Relaxed structures: Pm-3m PbTiO3(110) on R-3c LaAlO3(10-14)

2 cells of PbTiO3(110) on 1 of LaAlO3(10-14), with [1-10] along [1-210]; the film is strained by −3.7% and −3.8% in the plane and +3.3% along its normal. The learned potential PET-MAD placed the film on the substrate, for up to three pairs of terminations. DFT then relaxed up to 6 Å on each side of the interface, with the rest of the substrate held and the rest of the film rigid, and the same atoms of each slab alone.

The interface (14 Al, 14 La, 84 O, 14 Pb and 14 Ti atoms), relaxed in r2SCAN+rVV10:
140
Lattice="5.3496 0 0 0 7.5583 0 0 0 51.2" pbc="T T F"
O 4.331 3.742 6.539
O 4.316 7.544 6.582
O 2.484 1.871 7.447
La 5.292 1.87 7.54
O 2.603 5.635 7.506
La 5.268 5.641 7.504
Al 2.841 3.738 7.629
Al 2.821 7.549 7.651
O 1.249 7.492 8.728
O 1.307 3.794 8.805
O 3.873 0.053 9.122
O 3.935 3.668 9.055
Al 5.344 3.751 10.245
La 2.647 5.626 10.243
O 5.26 5.645 10.226
Al 0.007 7.535 10.244
O 0.126 1.863 10.264
La 2.646 1.879 10.29
O 1.434 7.44 11.486
O 4.011 3.67 11.6
O 1.331 3.849 11.589
O 4.123 0.06 11.707
La 0 1.868 12.92
O 2.524 1.868 12.92
Al 2.675 3.758 12.92
La 0 5.647 12.92
O 2.825 5.647 12.92
Al 2.675 7.537 12.92
O 4.087 3.655 14.18
O 1.262 7.434 14.18
O 3.937 0.089 14.33
O 1.413 3.868 14.33
O 0.15 1.875 15.59
La 2.675 1.875 15.59
Al 0 3.765 15.59
La 2.675 5.654 15.59
O 5.199 5.654 15.59
Al 0 7.544 15.59
O 3.937 3.662 16.85
O 1.413 7.441 16.85
O 4.087 0.096 17
O 1.262 3.875 17
La 0 1.882 18.259
O 2.524 1.882 18.259
Al 2.675 3.772 18.259
La 0 5.662 18.259
O 2.825 5.662 18.259
Al 2.675 7.551 18.259
O 4.08 3.666 19.53
O 1.271 7.455 19.53
O 3.945 0.104 19.663
O 1.407 3.874 19.663
O 0.141 1.888 20.946
La 2.678 1.89 20.935
Al 0.004 3.78 20.93
La 2.674 5.668 20.937
O 5.208 5.667 20.918
Al 5.347 7.554 20.93
O 3.964 3.698 22.216
O 1.388 7.448 22.216
O 4.077 0.081 22.328
O 1.275 3.89 22.327
O 2.544 1.891 23.531
Al 2.681 0.005 23.605
La 0.005 1.895 23.593
Al 2.674 3.778 23.604
O 2.798 5.67 23.587
La 5.343 5.673 23.591
O 4.055 3.679 24.893
O 1.28 7.514 24.888
O 3.977 0.106 24.977
O 1.359 3.829 24.972
O 5.249 5.672 26.223
O 0.055 1.894 26.326
Pb 2.75 1.899 26.297
Pb 2.722 5.68 26.3
Ti 0.039 0.004 26.382
Ti 0.051 3.787 26.384
O 4.019 0.004 27.806
O 3.979 3.786 27.764
O 1.284 3.863 27.83
O 1.323 7.485 27.787
Ti 2.732 0.003 29.206
O 2.606 1.896 29.19
Ti 2.729 3.787 29.204
Pb 0.081 1.896 29.277
Pb 0.089 5.675 29.259
O 2.667 5.675 29.282
O 1.305 0.014 30.631
O 1.321 3.778 30.649
O 3.98 0.037 30.675
O 3.997 3.755 30.657
Ti 0.01 0.005 32.08
O 0.005 1.895 32.08
Pb 2.688 1.893 32.079
Ti 0.01 3.784 32.08
O 0.005 5.675 32.08
Pb 2.688 5.672 32.079
O 1.347 0.005 33.516
O 4.022 0.01 33.514
O 1.347 3.785 33.516
O 4.022 3.789 33.514
Ti 2.685 0.005 34.95
Pb 0.013 1.893 34.949
Ti 2.685 3.784 34.95
Pb 0.013 5.672 34.949
O 2.68 1.895 34.95
O 2.68 5.675 34.95
O 1.347 0.01 36.384
O 4.022 0.005 36.386
O 1.347 3.789 36.384
O 4.022 3.785 36.386
Ti 0.01 0.005 37.82
O 0.005 1.895 37.821
Pb 2.688 1.893 37.819
Ti 0.01 3.784 37.82
O 0.005 5.675 37.821
Pb 2.688 5.672 37.819
O 1.347 0.005 39.257
O 4.022 0.01 39.255
O 1.347 3.785 39.257
O 4.022 3.789 39.255
Pb 0.2 1.897 40.568
Pb 0.2 5.676 40.568
O 2.631 1.898 40.678
O 2.631 5.677 40.678
Ti 2.849 0.008 40.755
Ti 2.849 3.787 40.755
O 1.259 0.008 42.025
O 1.259 3.787 42.025
O 3.95 0.01 42.219
O 3.95 3.789 42.219
Ti 0.303 0.009 43.57
Pb 2.826 1.898 43.641
Ti 0.303 3.788 43.57
Pb 2.826 5.678 43.641
O 5.185 1.901 43.851
O 5.185 5.68 43.851
O 1.651 0.009 44.702
O 1.651 3.788 44.702

The strained slab of Pm-3m PbTiO3(110) alone (42 O, 14 Pb and 14 Ti atoms), relaxed in r2SCAN+rVV10:
70
Lattice="5.3496 0 0 0 7.5583 0 0 0 33.6" pbc="T T F"
Pb 2.89 1.89 6.732
O 1.63 0.255 7.442
O 1.63 3.524 7.441
O 4.883 1.89 8.236
O 5.27 5.669 8.265
Ti 0.241 0.087 8.603
Ti 0.24 3.696 8.602
Pb 2.862 5.67 8.635
O 3.939 3.873 9.889
O 3.939 7.465 9.889
O 1.214 0.073 10.093
O 1.214 3.709 10.092
Ti 2.815 0.023 11.334
Ti 2.815 3.757 11.334
O 2.545 5.67 11.342
O 2.643 1.89 11.489
Pb 0.137 5.669 11.543
Pb 0.16 1.89 11.562
O 3.998 3.817 12.83
O 3.998 7.522 12.83
O 1.319 0.001 12.864
O 1.319 3.78 12.864
O 0.005 1.889 14.277
Pb 2.688 1.887 14.275
Ti 0.009 3.778 14.276
O 0.005 5.669 14.277
Pb 2.688 5.666 14.275
Ti 0.009 7.557 14.276
O 1.347 -0.001 15.713
O 4.021 0.004 15.711
O 1.347 3.779 15.713
O 4.021 3.783 15.711
Pb 0.013 1.887 17.145
O 2.68 1.889 17.147
Ti 2.684 3.778 17.146
Pb 0.013 5.666 17.145
O 2.68 5.669 17.147
Ti 2.684 7.557 17.146
O 1.347 0.004 18.581
O 4.021 -0.001 18.583
O 1.347 3.783 18.581
O 4.021 3.779 18.583
O 0.005 1.889 20.017
Pb 2.688 1.887 20.016
Ti 0.009 3.778 20.017
O 0.005 5.669 20.017
Pb 2.688 5.666 20.016
Ti 0.009 7.557 20.017
O 1.347 -0.001 21.453
O 4.021 0.004 21.451
O 1.347 3.779 21.453
O 4.021 3.783 21.451
Pb 0.2 1.891 22.764
Pb 0.2 5.67 22.764
O 2.631 1.892 22.875
O 2.631 5.671 22.875
Ti 2.848 0.002 22.951
Ti 2.848 3.781 22.951
O 1.258 0.002 24.221
O 1.258 3.781 24.221
O 3.95 0.004 24.416
O 3.95 3.783 24.416
Ti 0.302 0.003 25.767
Pb 2.826 1.892 25.838
Ti 0.302 3.782 25.767
Pb 2.826 5.672 25.838
O 5.185 1.895 26.047
O 5.185 5.674 26.047
O 1.65 0.003 26.898
O 1.65 3.782 26.898

The interface (14 Al, 14 La, 84 O, 14 Pb and 14 Ti atoms), relaxed in r2SCAN+rVV10:
140
Lattice="5.3496 0 0 0 7.5583 0 0 0 51.2" pbc="T T F"
O 3.652 3.746 6.546
O 1.693 7.523 6.544
O 0.055 1.879 7.507
La 2.665 1.887 7.511
La 2.684 5.663 7.511
O 5.296 5.656 7.509
Al 5.129 3.759 7.631
Al 0.22 7.539 7.631
O 3.93 0.034 8.689
O 1.417 3.813 8.694
O 4.14 3.696 9.12
O 1.208 7.476 9.12
O 2.571 1.865 10.237
Al 2.689 3.753 10.243
O 2.78 5.645 10.236
Al 2.66 7.532 10.242
La 0.002 1.863 10.259
La 5.347 5.641 10.26
O 4.055 0.058 11.533
O 1.296 3.838 11.535
O 3.959 3.661 11.643
O 1.392 7.439 11.644
O 0.15 1.861 12.918
La 2.675 1.861 12.918
Al 0 3.75 12.918
La 2.675 5.64 12.918
O 5.199 5.64 12.918
Al 0 7.53 12.918
O 3.937 3.647 14.177
O 1.413 7.427 14.177
O 4.087 0.081 14.328
O 1.262 3.861 14.328
La 0 1.868 15.587
O 2.524 1.868 15.587
Al 2.675 3.758 15.587
La 0 5.647 15.587
O 2.825 5.647 15.587
Al 2.675 7.537 15.587
O 4.087 3.655 16.847
O 1.262 7.434 16.847
O 3.937 0.089 16.997
O 1.413 3.868 16.997
O 0.15 1.875 18.257
La 2.675 1.875 18.257
Al 0 3.765 18.257
La 2.675 5.654 18.257
O 5.199 5.654 18.257
Al 0 7.544 18.257
O 3.947 3.668 19.528
O 1.399 7.447 19.529
O 4.077 0.088 19.655
O 1.269 3.866 19.657
O 2.542 1.88 20.927
La 5.346 1.884 20.932
Al 2.67 3.77 20.927
O 2.802 5.659 20.926
La 5.348 5.662 20.932
Al 2.676 7.549 20.926
O 4.055 3.687 22.21
O 1.291 7.466 22.214
O 3.947 0.077 22.317
O 1.399 3.857 22.322
O 0.1 1.883 23.557
La 2.664 1.885 23.587
Al 0.001 3.774 23.599
La 2.674 5.668 23.591
O 5.23 5.662 23.554
Al 5.344 7.552 23.598
O 3.946 3.715 24.88
O 1.365 7.492 24.895
O 4.021 0.057 24.959
O 1.289 3.836 24.976
Pb 0.063 1.89 26.295
O 2.576 1.886 26.267
Pb 0.084 5.663 26.292
O 2.696 5.666 26.27
Ti 2.724 3.774 26.379
Ti 2.736 7.555 26.379
O 3.945 0.027 27.829
O 3.981 3.75 27.787
O 1.331 3.806 27.804
O 1.296 7.53 27.767
O 5.307 1.888 29.24
Ti 0.07 3.776 29.204
O 5.267 5.667 29.241
Ti 0.066 7.553 29.199
Pb 2.782 1.882 29.281
Pb 2.773 5.664 29.281
O 3.956 3.771 30.635
O 3.969 0.007 30.651
O 1.282 3.786 30.684
O 1.296 7.549 30.667
O 2.661 1.887 32.086
Pb 5.343 1.885 32.084
Ti 2.665 3.776 32.086
O 2.661 5.666 32.086
Pb 5.343 5.664 32.084
Ti 2.665 7.555 32.086
O 1.328 0.002 33.52
O 1.328 3.781 33.52
O 4.003 3.776 33.522
O 4.003 7.555 33.522
Pb 2.669 1.885 34.955
O 5.336 1.887 34.956
Ti 5.34 3.776 34.956
Pb 2.669 5.664 34.955
O 5.336 5.666 34.956
Ti 5.34 7.555 34.956
O 4.002 0.002 36.39
O 1.328 3.776 36.392
O 4.002 3.781 36.39
O 1.328 7.555 36.392
O 2.661 1.887 37.826
Pb 5.343 1.885 37.825
Ti 2.665 3.776 37.826
O 2.661 5.666 37.826
Pb 5.343 5.664 37.825
Ti 2.665 7.555 37.826
O 1.328 0.002 39.261
O 1.328 3.781 39.261
O 4.003 3.776 39.262
O 4.003 7.555 39.262
Pb 2.856 1.889 40.574
Pb 2.856 5.668 40.574
O 5.287 1.889 40.684
O 5.287 5.669 40.684
Ti 0.154 0 40.76
Ti 0.154 3.779 40.76
O 3.914 -0.001 42.031
O 3.914 3.779 42.031
O 1.256 0.002 42.225
O 1.256 3.781 42.225
Ti 2.958 0.001 43.576
Pb 0.132 1.89 43.647
Ti 2.958 3.78 43.576
Pb 0.132 5.669 43.647
O 2.491 1.893 43.856
O 2.491 5.672 43.856
O 4.306 0.001 44.707
O 4.306 3.78 44.707
